Relaxed surfaces of Rh3Cd2P (P4132)

Miller indices refer to the conventional cell with roughly a = 7.2 Å. A slab's termination, or an adsorbate's site, needn't be the most stable one. Unless it was free, the lattice is the bulk crystal's, which may come from another functional.

A (110) slab (16 Cd, 8 P and 24 Rh atoms), relaxed in RPBE with the first 20 atoms held:
48
Lattice="7.3037 0 0 0 10.329 0 0 0 24.0658" pbc="T T F"
Rh 4.565 9.038 10.099
Rh 4.11 1.613 10.42
Rh 5.02 6.134 10.42
Cd 6.94 0.515 10.742
P 4.565 3.873 10.742
Cd 2.19 7.232 10.742
Cd 1.462 2.582 11.257
Cd 0.364 5.164 11.257
Rh 6.846 8.068 11.711
Rh 2.284 10.007 11.711
Rh 5.936 2.904 12.354
Rh 3.194 4.843 12.354
Cd 5.114 0 12.809
Cd 4.016 7.747 12.809
Cd 3.288 2.067 13.324
Cd 5.842 5.679 13.324
P 0.913 9.038 13.324
Rh 0.458 0.97 13.646
Rh 1.368 6.777 13.646
Rh 0.913 3.873 13.967
Rh 5.579 8.111 7.506
Rh 3.55 9.964 7.506
Cd 3.907 2.427 7.615
Cd 5.223 5.32 7.615
Cd 6.235 0.531 7.771
Cd 2.895 7.216 7.771
P 0.913 3.873 8.444
Rh 1.352 1.644 8.57
Rh 0.474 6.103 8.57
Rh 0.913 9.038 8.819
Rh 6.219 3.217 9.231
Rh 2.911 4.53 9.231
P 2.711 0.004 9.491
P 6.419 7.742 9.491
P 6.363 2.578 14.575
P 2.767 5.169 14.575
Rh 6.563 8.381 14.835
Rh 2.567 9.694 14.835
Rh 4.565 3.873 15.246
Rh 5.004 0.938 15.496
Rh 4.126 6.808 15.496
P 4.565 9.038 15.622
Cd 2.583 2.052 16.295
Cd 6.547 5.695 16.295
Cd 0.255 0.156 16.451
Cd 1.571 7.591 16.451
Rh 7.202 2.947 16.56
Rh 1.927 4.8 16.56

A (110) slab with H added as an adsorbate (16 Cd, 1 H, 8 P and 24 Rh atoms), relaxed in RPBE with the first 31 atoms held:
49
Lattice="7.3037 0 0 0 10.329 0 0 0 24.0658" pbc="T T F"
Rh 5.579 8.111 6.256
Rh 3.55 9.964 6.256
Cd 3.907 2.427 6.365
Cd 5.223 5.32 6.365
Cd 6.235 0.531 6.521
Cd 2.895 7.216 6.521
P 0.913 3.873 7.194
Rh 1.352 1.644 7.32
Rh 0.474 6.103 7.32
Rh 0.913 9.038 7.569
Rh 6.219 3.217 7.981
Rh 2.911 4.53 7.981
P 2.711 0.004 8.241
P 6.419 7.742 8.241
Rh 4.565 9.038 8.849
Rh 4.11 1.613 9.17
Rh 5.02 6.134 9.17
Cd 6.94 0.515 9.492
P 4.565 3.873 9.492
Cd 2.19 7.232 9.492
Cd 1.462 2.582 10.007
Cd 0.364 5.164 10.007
Rh 6.846 8.068 10.461
Rh 2.284 10.007 10.461
Rh 5.936 2.904 11.104
Rh 3.194 4.843 11.104
Cd 5.114 0 11.559
Cd 4.016 7.747 11.559
Cd 3.288 2.067 12.074
Cd 5.842 5.679 12.074
P 0.913 9.038 12.074
Rh 0.427 0.966 12.319
Rh 1.401 6.781 12.317
Rh 0.915 3.872 12.618
P 6.401 2.605 13.318
P 2.724 5.146 13.319
Rh 2.6 9.747 13.543
Rh 6.541 8.321 13.551
Rh 4.565 3.874 13.959
Rh 5.034 0.958 14.264
Rh 4.11 6.781 14.267
P 4.569 9.035 14.354
Cd 2.552 2.099 15.04
Cd 6.59 5.647 15.02
Cd 0.268 0.114 15.151
Cd 1.577 7.625 15.156
Rh 7.087 2.854 15.397
Rh 2.071 4.876 15.407
H 0.796 4.019 16.223

A (110) slab with H added as an adsorbate (16 Cd, 1 H, 8 P and 24 Rh atoms), relaxed in RPBE with the first 31 atoms held:
49
Lattice="7.3037 0 0 0 10.329 0 0 0 24.0658" pbc="T T F"
Rh 5.579 8.111 6.256
Rh 3.55 9.964 6.256
Cd 3.907 2.427 6.365
Cd 5.223 5.32 6.365
Cd 6.235 0.531 6.521
Cd 2.895 7.216 6.521
P 0.913 3.873 7.194
Rh 1.352 1.644 7.32
Rh 0.474 6.103 7.32
Rh 0.913 9.038 7.569
Rh 6.219 3.217 7.981
Rh 2.911 4.53 7.981
P 2.711 0.004 8.241
P 6.419 7.742 8.241
Rh 4.565 9.038 8.849
Rh 4.11 1.613 9.17
Rh 5.02 6.134 9.17
Cd 6.94 0.515 9.492
P 4.565 3.873 9.492
Cd 2.19 7.232 9.492
Cd 1.462 2.582 10.007
Cd 0.364 5.164 10.007
Rh 6.846 8.068 10.461
Rh 2.284 10.007 10.461
Rh 5.936 2.904 11.104
Rh 3.194 4.843 11.104
Cd 5.114 0 11.559
Cd 4.016 7.747 11.559
Cd 3.288 2.067 12.074
Cd 5.842 5.679 12.074
P 0.913 9.038 12.074
Rh 0.434 0.964 12.316
Rh 1.392 6.783 12.316
Rh 0.913 3.873 12.625
P 6.405 2.573 13.321
P 2.724 5.174 13.321
Rh 6.561 8.363 13.571
Rh 2.568 9.712 13.571
Rh 4.565 3.873 14.049
Rh 4.993 0.945 14.228
Rh 4.137 6.801 14.228
P 4.565 9.038 14.358
Cd 2.508 2.042 15.001
Cd 6.622 5.704 15.001
Cd 0.234 0.159 15.172
Cd 1.592 7.588 15.172
Rh 7.14 2.953 15.327
Rh 1.989 4.794 15.327
H 4.565 3.873 15.65

A (110) slab with H added as an adsorbate (16 Cd, 1 H, 8 P and 24 Rh atoms), relaxed in RPBE with the first 31 atoms held:
49
Lattice="7.3037 0 0 0 10.329 0 0 0 24.0658" pbc="T T F"
Rh 5.579 8.111 6.256
Rh 3.55 9.964 6.256
Cd 3.907 2.427 6.365
Cd 5.223 5.32 6.365
Cd 6.235 0.531 6.521
Cd 2.895 7.216 6.521
P 0.913 3.873 7.194
Rh 1.352 1.644 7.32
Rh 0.474 6.103 7.32
Rh 0.913 9.038 7.569
Rh 6.219 3.217 7.981
Rh 2.911 4.53 7.981
P 2.711 0.004 8.241
P 6.419 7.742 8.241
Rh 4.565 9.038 8.849
Rh 4.11 1.613 9.17
Rh 5.02 6.134 9.17
Cd 6.94 0.515 9.492
P 4.565 3.873 9.492
Cd 2.19 7.232 9.492
Cd 1.462 2.582 10.007
Cd 0.364 5.164 10.007
Rh 6.846 8.068 10.461
Rh 2.284 10.007 10.461
Rh 5.936 2.904 11.104
Rh 3.194 4.843 11.104
Cd 5.114 0 11.559
Cd 4.016 7.747 11.559
Cd 3.288 2.067 12.074
Cd 5.842 5.679 12.074
P 0.913 9.038 12.074
Rh 0.423 0.964 12.312
Rh 1.412 6.787 12.308
Rh 0.907 3.877 12.613
P 6.406 2.59 13.343
P 2.723 5.141 13.298
Rh 6.514 8.31 13.525
Rh 2.604 9.727 13.533
Rh 4.577 3.868 13.981
Rh 5.026 0.919 14.229
Rh 4.106 6.739 14.373
P 4.559 9.006 14.372
Cd 6.621 5.665 15.03
Cd 0.275 0.147 15.12
Cd 2.607 2.076 15.061
Cd 1.546 7.635 15.127
Rh 7.234 2.95 15.331
Rh 2.076 4.865 15.358
H 3.454 5.843 15.822

A (110) slab with OH added as an adsorbate (16 Cd, 1 H, 1 O, 8 P and 24 Rh atoms), relaxed in RPBE with the first 31 atoms held:
50
Lattice="7.3037 0 0 0 10.329 0 0 0 24.0658" pbc="T T F"
Rh 5.579 8.111 6.256
Rh 3.55 9.964 6.256
Cd 3.907 2.427 6.365
Cd 5.223 5.32 6.365
Cd 6.235 0.531 6.521
Cd 2.895 7.216 6.521
P 0.913 3.873 7.194
Rh 1.352 1.644 7.32
Rh 0.474 6.103 7.32
Rh 0.913 9.038 7.569
Rh 6.219 3.217 7.981
Rh 2.911 4.53 7.981
P 2.711 0.004 8.241
P 6.419 7.742 8.241
Rh 4.565 9.038 8.849
Rh 4.11 1.613 9.17
Rh 5.02 6.134 9.17
Cd 6.94 0.515 9.492
P 4.565 3.873 9.492
Cd 2.19 7.232 9.492
Cd 1.462 2.582 10.007
Cd 0.364 5.164 10.007
Rh 6.846 8.068 10.461
Rh 2.284 10.007 10.461
Rh 5.936 2.904 11.104
Rh 3.194 4.843 11.104
Cd 5.114 0 11.559
Cd 4.016 7.747 11.559
Cd 3.288 2.067 12.074
Cd 5.842 5.679 12.074
P 0.913 9.038 12.074
Rh 0.464 0.973 12.308
Rh 1.366 6.775 12.31
Rh 0.912 3.878 12.599
P 6.423 2.602 13.325
P 2.714 5.145 13.325
Rh 2.662 9.693 13.547
Rh 6.471 8.38 13.561
Rh 4.568 3.87 13.971
Rh 5.031 0.942 14.145
Rh 4.11 6.797 14.154
P 4.557 9.041 14.723
Cd 2.61 2.032 15.036
Cd 6.545 5.695 15.016
Cd 0.289 0.145 15.091
Cd 1.546 7.596 15.089
Rh 7.219 2.948 15.32
Rh 1.937 4.789 15.324
O 4.521 9.066 16.416
H 4.891 8.223 16.738

A (110) slab with OH added as an adsorbate (16 Cd, 1 H, 1 O, 8 P and 24 Rh atoms), relaxed in RPBE with the first 31 atoms held:
50
Lattice="7.3037 0 0 0 10.329 0 0 0 24.0658" pbc="T T F"
Rh 5.579 8.111 6.256
Rh 3.55 9.964 6.256
Cd 3.907 2.427 6.365
Cd 5.223 5.32 6.365
Cd 6.235 0.531 6.521
Cd 2.895 7.216 6.521
P 0.913 3.873 7.194
Rh 1.352 1.644 7.32
Rh 0.474 6.103 7.32
Rh 0.913 9.038 7.569
Rh 6.219 3.217 7.981
Rh 2.911 4.53 7.981
P 2.711 0.004 8.241
P 6.419 7.742 8.241
Rh 4.565 9.038 8.849
Rh 4.11 1.613 9.17
Rh 5.02 6.134 9.17
Cd 6.94 0.515 9.492
P 4.565 3.873 9.492
Cd 2.19 7.232 9.492
Cd 1.462 2.582 10.007
Cd 0.364 5.164 10.007
Rh 6.846 8.068 10.461
Rh 2.284 10.007 10.461
Rh 5.936 2.904 11.104
Rh 3.194 4.843 11.104
Cd 5.114 0 11.559
Cd 4.016 7.747 11.559
Cd 3.288 2.067 12.074
Cd 5.842 5.679 12.074
P 0.913 9.038 12.074
Rh 0.425 0.971 12.312
Rh 1.363 6.776 12.367
Rh 0.967 3.815 12.786
P 6.334 2.548 13.304
P 2.774 5.198 13.307
Rh 6.602 8.412 13.635
Rh 2.557 9.708 13.591
Rh 4.564 3.877 13.974
Rh 4.129 6.829 14.207
Rh 4.991 0.95 14.266
P 4.566 9.049 14.362
Cd 2.575 2.097 15.043
Cd 6.542 5.742 14.96
Cd 0.267 0.206 15.187
Rh 7.177 2.993 15.277
Rh 1.867 4.845 15.286
Cd 1.598 7.701 15.285
O 1.955 6.065 16.993
H 2.864 6.041 17.338

A (110) slab with OH added as an adsorbate (16 Cd, 1 H, 1 O, 8 P and 24 Rh atoms), relaxed in RPBE with the first 31 atoms held:
50
Lattice="7.3037 0 0 0 10.329 0 0 0 24.0658" pbc="T T F"
Rh 5.579 8.111 6.256
Rh 3.55 9.964 6.256
Cd 3.907 2.427 6.365
Cd 5.223 5.32 6.365
Cd 6.235 0.531 6.521
Cd 2.895 7.216 6.521
P 0.913 3.873 7.194
Rh 1.352 1.644 7.32
Rh 0.474 6.103 7.32
Rh 0.913 9.038 7.569
Rh 6.219 3.217 7.981
Rh 2.911 4.53 7.981
P 2.711 0.004 8.241
P 6.419 7.742 8.241
Rh 4.565 9.038 8.849
Rh 4.11 1.613 9.17
Rh 5.02 6.134 9.17
Cd 6.94 0.515 9.492
P 4.565 3.873 9.492
Cd 2.19 7.232 9.492
Cd 1.462 2.582 10.007
Cd 0.364 5.164 10.007
Rh 6.846 8.068 10.461
Rh 2.284 10.007 10.461
Rh 5.936 2.904 11.104
Rh 3.194 4.843 11.104
Cd 5.114 0 11.559
Cd 4.016 7.747 11.559
Cd 3.288 2.067 12.074
Cd 5.842 5.679 12.074
P 0.913 9.038 12.074
Rh 0.448 0.966 12.385
Rh 1.38 6.782 12.39
Rh 0.913 3.875 12.615
P 6.388 2.594 13.32
P 2.744 5.151 13.32
Rh 6.515 8.36 13.501
Rh 2.619 9.72 13.493
Rh 4.566 3.872 13.981
Rh 5.02 0.947 14.228
Rh 4.116 6.795 14.228
P 4.562 9.036 14.354
Cd 2.567 2.028 15.006
Cd 6.577 5.713 14.992
Cd 0.192 0.154 15.293
Rh 7.203 2.968 15.299
Rh 1.937 4.774 15.301
Cd 1.652 7.595 15.303
O 0.96 9.062 16.853
H 0.232 8.696 17.384

A (110) slab (16 Cd, 8 P and 24 Rh atoms), relaxed in RPBE with the first 31 atoms held:
48
Lattice="7.3037 0 0 0 10.329 0 0 0 24.0658" pbc="T T F"
Rh 5.579 8.111 6.256
Rh 3.55 9.964 6.256
Cd 3.907 2.427 6.365
Cd 5.223 5.32 6.365
Cd 6.235 0.531 6.521
Cd 2.895 7.216 6.521
P 0.913 3.873 7.194
Rh 1.352 1.644 7.32
Rh 0.474 6.103 7.32
Rh 0.913 9.038 7.569
Rh 6.219 3.217 7.981
Rh 2.911 4.53 7.981
P 2.711 0.004 8.241
P 6.419 7.742 8.241
Rh 4.565 9.038 8.849
Rh 4.11 1.613 9.17
Rh 5.02 6.134 9.17
Cd 6.94 0.515 9.492
P 4.565 3.873 9.492
Cd 2.19 7.232 9.492
Cd 1.462 2.582 10.007
Cd 0.364 5.164 10.007
Rh 6.846 8.068 10.461
Rh 2.284 10.007 10.461
Rh 5.936 2.904 11.104
Rh 3.194 4.843 11.104
Cd 5.114 0 11.559
Cd 4.016 7.747 11.559
Cd 3.288 2.067 12.074
Cd 5.842 5.679 12.074
P 0.913 9.038 12.074
Rh 0.429 0.967 12.319
Rh 1.398 6.779 12.32
Rh 0.912 3.875 12.614
P 6.402 2.599 13.331
P 2.731 5.147 13.33
Rh 6.57 8.362 13.581
Rh 2.566 9.712 13.577
Rh 4.566 3.872 13.99
Rh 5.013 0.939 14.221
Rh 4.121 6.804 14.222
P 4.567 9.036 14.353
Cd 2.594 2.055 15.058
Cd 6.546 5.689 15.052
Cd 0.259 0.166 15.164
Cd 1.573 7.581 15.167
Rh 7.205 2.949 15.325
Rh 1.935 4.799 15.328
